Relaxed surfaces of CeMnFeB6 (Imm2)

Miller indices refer to the conventional cell with roughly a = 3.1 Å, b = 6.5 Å, c = 8.2 Å. A slab's termination, or an adsorbate's site, needn't be the most stable one. Unless it was free, the lattice is the bulk crystal's, which may come from another functional.

A (121) slab (60 B, 10 Ce, 10 Fe and 10 Mn atoms), relaxed in r2SCAN with the first 34 atoms held:
90
Lattice="8.8492 0 0 -2.1775 8.6531 0 0 0 25.1551" pbc="T T F"
Fe 7.871 1.834 10.757
B 3.222 4.144 10.785
Fe 2.358 6.16 10.757
B 6.558 8.471 10.785
B 6.127 3.187 10.885
B 7.647 4.011 10.906
B 0.614 7.513 10.885
B 2.134 8.338 10.906
B 4.606 1.004 12.096
B 6.127 1.83 12.116
B -0.907 5.33 12.096
B 0.614 6.157 12.116
B 0.181 0.874 12.214
Mn 4.375 3.181 12.242
B 3.517 5.2 12.214
Mn -1.138 7.507 12.242
Ce 1.17 3.488 12.58
Ce 4.506 7.814 12.58
B 7.647 1.771 12.938
Fe 6.783 3.787 12.91
B 2.134 6.097 12.938
Fe 1.269 8.113 12.91
B 1.703 0.813 13.038
B 5.039 5.139 13.038
B 3.222 1.637 13.059
B 6.558 5.964 13.059
B 3.517 2.956 14.249
B 6.853 7.283 14.249
B 5.039 3.783 14.269
B -0.475 8.11 14.269
Mn -0.049 0.807 14.395
B 7.942 2.827 14.367
Mn 3.286 5.134 14.395
B 2.428 7.153 14.367
B 1.309 1.548 7.925
B 2.728 2.366 7.913
B 4.645 5.874 7.925
B 6.064 6.693 7.913
B 5.635 1.287 7.991
Mn 1.027 3.652 8.013
B 0.121 5.614 7.991
Mn 4.363 7.979 8.013
Ce 6.702 3.836 8.129
Ce 1.189 8.163 8.129
B 4.325 2.263 8.473
B -1.188 6.59 8.473
B 7.208 1.231 8.652
B -0.129 2.052 8.701
Fe 3.449 4.277 8.665
B 1.695 5.558 8.652
B 3.207 6.378 8.701
Fe -2.064 8.604 8.665
B 0.154 3.392 9.942
B 3.49 7.719 9.942
B 4.605 3.246 10.032
B 1.697 4.242 9.973
B -0.908 7.572 10.032
B 5.032 8.568 9.973
Mn 5.457 1.248 10.111
Mn -0.056 5.574 10.111
Ce 2.276 1.523 10.468
Ce 5.612 5.849 10.468
Ce 5.57 1.127 14.692
Ce 0.057 5.454 14.692
Fe 2.369 1.395 15.022
Fe 5.705 5.721 15.022
B 6.541 3.724 15.145
B 1.028 8.05 15.145
B 0.623 2.736 15.169
B 2.156 3.575 15.187
B 3.959 7.063 15.169
B 5.492 7.901 15.187
B 7.951 0.569 16.441
B 2.438 4.895 16.441
B 0.617 1.424 16.508
Mn 7.715 2.701 16.528
B 3.953 5.751 16.508
Mn 2.201 7.027 16.528
B 3.509 0.419 16.68
B 6.845 4.746 16.68
Ce 4.459 3.138 17.009
Fe 1.27 3.323 17.045
Ce -1.055 7.465 17.009
Fe 4.605 7.65 17.045
B 2.193 1.398 17.139
B 5.529 5.724 17.139
B 5.112 0.253 17.249
B -0.401 4.579 17.249
B 6.537 1.058 17.26
B 1.023 5.384 17.26

A (110) slab (48 B, 8 Ce, 8 Fe and 8 Mn atoms), relaxed in r2SCAN:
72
Lattice="7.1214 0 0 0 8.287 0 0 0 26.7544" pbc="T T F"
Ce 2.304 4.148 7.717
B 2.924 0.002 8.326
B 6.556 4.15 8.27
B 3.409 1.58 8.532
B 3.443 6.707 8.535
B 7.11 2.629 8.571
B 7.1 5.671 8.567
Mn 5.062 2.867 9.195
Fe 5.048 5.427 9.247
Mn 1.491 6.98 9.239
Fe 1.489 1.315 9.276
B 6.617 1.616 9.859
B 3.045 2.519 9.924
B 3.04 5.752 9.902
B 6.611 6.653 9.888
B 3.595 4.14 10.15
B 0.056 8.285 10.14
Ce 4.508 0.004 10.447
Ce 0.896 4.147 10.667
B 1.676 0 10.985
B 5.236 4.144 10.99
B 5.765 2.504 11.238
B 2.223 1.625 11.271
B 5.773 5.77 11.254
B 2.21 6.651 11.254
Fe 0.193 1.287 11.959
Mn 3.743 2.862 11.978
Fe 3.744 5.424 11.966
Mn 0.184 6.998 11.969
B 5.267 1.624 12.708
B 1.711 2.513 12.739
B 1.716 5.773 12.732
B 5.258 6.662 12.715
B 5.8 0.002 12.961
B 2.255 4.146 13.002
Ce 3.076 0.007 13.358
Ce 6.611 4.15 13.397
B 0.31 0.003 13.752
B 3.887 4.146 13.793
B 0.849 1.63 14.022
B 4.428 2.518 14.039
B 4.419 5.768 14.046
B 0.854 6.657 14.016
Fe 5.942 1.281 14.788
Mn 2.381 2.855 14.786
Fe 2.372 5.431 14.795
Mn 5.943 7.006 14.777
B 3.914 1.627 15.5
B 0.355 2.507 15.501
B 0.342 5.768 15.483
B 3.921 6.647 15.516
B 4.45 0 15.764
B 0.889 4.143 15.77
Ce 1.67 0.004 16.087
Ce 5.178 4.148 16.308
B 2.509 4.141 16.615
B 6.092 8.284 16.605
B 6.642 6.663 16.83
B 6.646 1.608 16.853
B 3.075 2.509 16.867
B 3.069 5.76 16.896
Fe 4.639 1.283 17.507
Mn 1.073 2.837 17.516
Fe 1.076 5.459 17.479
Mn 4.624 7.011 17.56
B 2.587 1.528 18.188
B 6.244 2.564 18.219
B 6.277 5.723 18.222
B 2.576 6.772 18.184
B 6.762 4.146 18.428
B 3.131 0.007 18.485
Ce 0.261 0.005 19.037

A (112) slab (60 B, 10 Ce, 10 Fe and 10 Mn atoms), relaxed in r2SCAN with the first 34 atoms held:
90
Lattice="7.1214 0 0 2.7058 9.9945 0 0 0 26.5686" pbc="T T F"
B 0.847 0.152 11.329
B 7.945 3.213 11.3
B 5.76 5.15 11.329
B 5.738 8.21 11.3
Mn 6.445 1.585 11.406
Mn 4.237 6.583 11.406
B 4.405 0.896 11.83
B 2.197 5.893 11.83
B 1.361 4.413 12.423
B 6.275 9.41 12.423
Fe 6.445 3.717 12.843
Fe 4.237 8.714 12.843
B 7.132 0.158 12.924
B 4.924 5.155 12.924
B 4.944 2.097 12.954
B 2.737 7.094 12.954
Ce 2.208 1.884 13.292
Ce 7.121 6.882 13.292
B 6.593 1.651 13.616
B 4.407 3.588 13.646
B 4.385 6.648 13.616
B 9.321 8.585 13.646
Mn 5.092 0.024 13.722
Mn 2.884 5.021 13.722
B 7.966 4.331 14.146
B 5.758 9.329 14.146
B 7.13 2.851 14.739
B 4.922 7.848 14.739
Fe 5.092 2.155 15.159
B 3.571 3.593 15.241
Fe 2.884 7.152 15.159
B 8.485 8.591 15.241
B 3.592 0.535 15.271
B 8.505 5.533 15.271
B 6.047 2.522 7.963
B 3.839 7.519 7.963
B 2.796 0.215 8.428
Fe 4.218 1.857 8.428
B 2.72 3.227 8.431
B 7.71 5.213 8.428
Fe 2.01 6.854 8.428
B 7.634 8.224 8.431
Ce 0.077 0.064 8.483
Ce 4.991 5.062 8.483
B 2.154 1.701 8.883
B 2.17 4.754 8.852
B 7.068 6.698 8.883
B 7.083 9.751 8.852
Mn 7.701 3.163 9.045
Mn 5.493 8.16 9.045
B 5.738 2.456 9.607
B 3.531 7.453 9.607
B 4.929 0.934 10.114
B 2.721 5.931 10.114
Fe 2.883 0.291 10.556
B 1.335 1.712 10.563
Fe 7.796 5.288 10.556
B 6.249 6.709 10.563
B 6.312 3.677 10.655
B 4.104 8.674 10.655
Ce 3.575 3.457 11.003
Ce 8.488 8.454 11.003
Ce 0.842 0.302 15.579
Ce 5.755 5.3 15.579
B 5.229 0.074 15.924
B 3.021 5.072 15.924
B 3.071 2.036 16.002
Mn 1.523 3.461 16.02
B 7.984 7.033 16.002
Mn 6.437 8.458 16.02
B 6.607 2.808 16.456
B 4.399 7.806 16.456
B 5.795 1.288 16.983
B 3.587 6.285 16.983
Fe 3.822 0.584 17.497
Fe 1.615 5.581 17.497
B 2.246 2.053 17.665
B 7.149 3.993 17.708
B 7.16 7.051 17.665
B 4.941 8.99 17.708
B 1.69 0.519 18.149
Ce 4.322 3.696 18.107
B 6.603 5.516 18.149
Ce 9.236 8.693 18.107
Mn 7.294 1.906 18.243
B 1.608 3.548 18.15
Mn 5.086 6.903 18.243
B 6.521 8.545 18.15
B 5.417 1.217 18.62
B 3.209 6.214 18.62

A (130) slab (72 B, 12 Ce, 12 Fe and 12 Mn atoms), relaxed in r2SCAN:
108
Lattice="8.287 0 0 0 11.3045 0 0 0 26.1392" pbc="T T F"
Ce 8.274 11.025 7.806
B 2.47 3.419 8.431
B 1.649 9.05 8.435
B 6.635 9.073 8.399
B 5.81 3.401 8.462
B 0.012 5.299 8.626
B 4.156 10.972 8.592
Mn 2.859 1.358 8.7
B 4.159 3.05 8.724
Mn 7.002 6.979 8.709
B 0.003 8.665 8.682
Fe 5.396 1.343 8.8
Fe 1.236 6.976 8.809
B 1.627 4.84 8.899
B 6.685 4.801 8.918
B 2.542 10.455 8.867
B 5.763 10.485 8.869
Ce 4.143 8.104 9.426
Ce 0.006 2.578 9.541
B 1.616 0.309 9.997
B 6.666 0.319 10.011
B 5.749 5.933 9.997
B 2.519 5.956 10.016
B 4.145 2.063 10.328
B 0 7.71 10.337
Mn 2.872 3.857 10.448
Fe 5.411 3.85 10.469
B 4.146 5.621 10.53
Fe 1.283 9.51 10.468
Mn 7.005 9.501 10.452
B 0.001 11.274 10.523
B 2.498 1.699 10.799
B 5.772 1.7 10.824
B 6.644 7.343 10.798
B 1.629 7.354 10.82
Ce 0.013 5.11 11.331
Ce 4.157 10.748 11.316
B 1.623 2.872 11.812
B 6.667 2.877 11.829
B 2.528 8.528 11.812
B 5.76 8.518 11.799
B 4.146 4.604 12.063
B 0.001 10.249 12.071
Fe 1.273 0.736 12.189
Mn 7.017 0.744 12.193
Mn 2.869 6.388 12.188
Fe 5.421 6.385 12.192
B 0.005 2.534 12.318
B 4.148 8.174 12.287
B 2.516 4.255 12.559
B 5.771 4.258 12.567
B 1.628 9.912 12.562
B 6.658 9.909 12.556
Ce 4.154 2.018 13.062
Ce 0.01 7.67 13.076
B 1.628 5.43 13.572
B 6.66 5.434 13.58
B 2.514 11.084 13.583
B 5.772 11.08 13.577
B 4.149 7.154 13.821
B 0.005 1.514 13.852
Fe 1.277 3.303 13.947
Mn 2.874 8.944 13.946
Mn 7.013 3.301 13.95
Fe 5.416 8.953 13.95
B 0.002 5.084 14.076
B 4.145 10.744 14.068
B 1.617 1.17 14.34
B 6.672 1.161 14.327
B 2.524 6.811 14.31
B 5.766 6.816 14.326
Ce 4.157 4.579 14.808
Ce 0.013 10.245 14.823
B 2.5 2.345 15.341
B 5.773 2.335 15.319
B 1.629 7.988 15.315
B 6.641 7.989 15.34
B 0.003 4.067 15.609
B 4.144 9.718 15.616
Mn 2.862 0.187 15.687
Fe 5.427 0.178 15.671
Fe 1.268 5.838 15.67
Mn 7.016 5.831 15.691
B 4.144 1.978 15.802
B 0.002 7.625 15.81
B 6.663 3.733 16.123
B 1.606 3.756 16.142
B 2.522 9.369 16.128
B 5.76 9.379 16.141
Ce 4.15 7.11 16.598
Ce 0 1.584 16.713
B 5.77 4.849 17.24
B 2.542 4.887 17.221
Fe 5.38 2.712 17.331
Fe 1.253 8.346 17.339
B 1.62 10.508 17.27
B 6.686 10.537 17.271
Mn 2.858 2.709 17.43
B 0.015 6.639 17.415
Mn 7.003 8.33 17.438
B 4.147 1.024 17.457
B 4.155 4.389 17.513
B 0.013 10.02 17.547
B 2.492 0.615 17.74
B 5.793 0.638 17.704
B 1.666 6.287 17.677
B 6.614 6.27 17.707
Ce 4.131 9.968 18.333
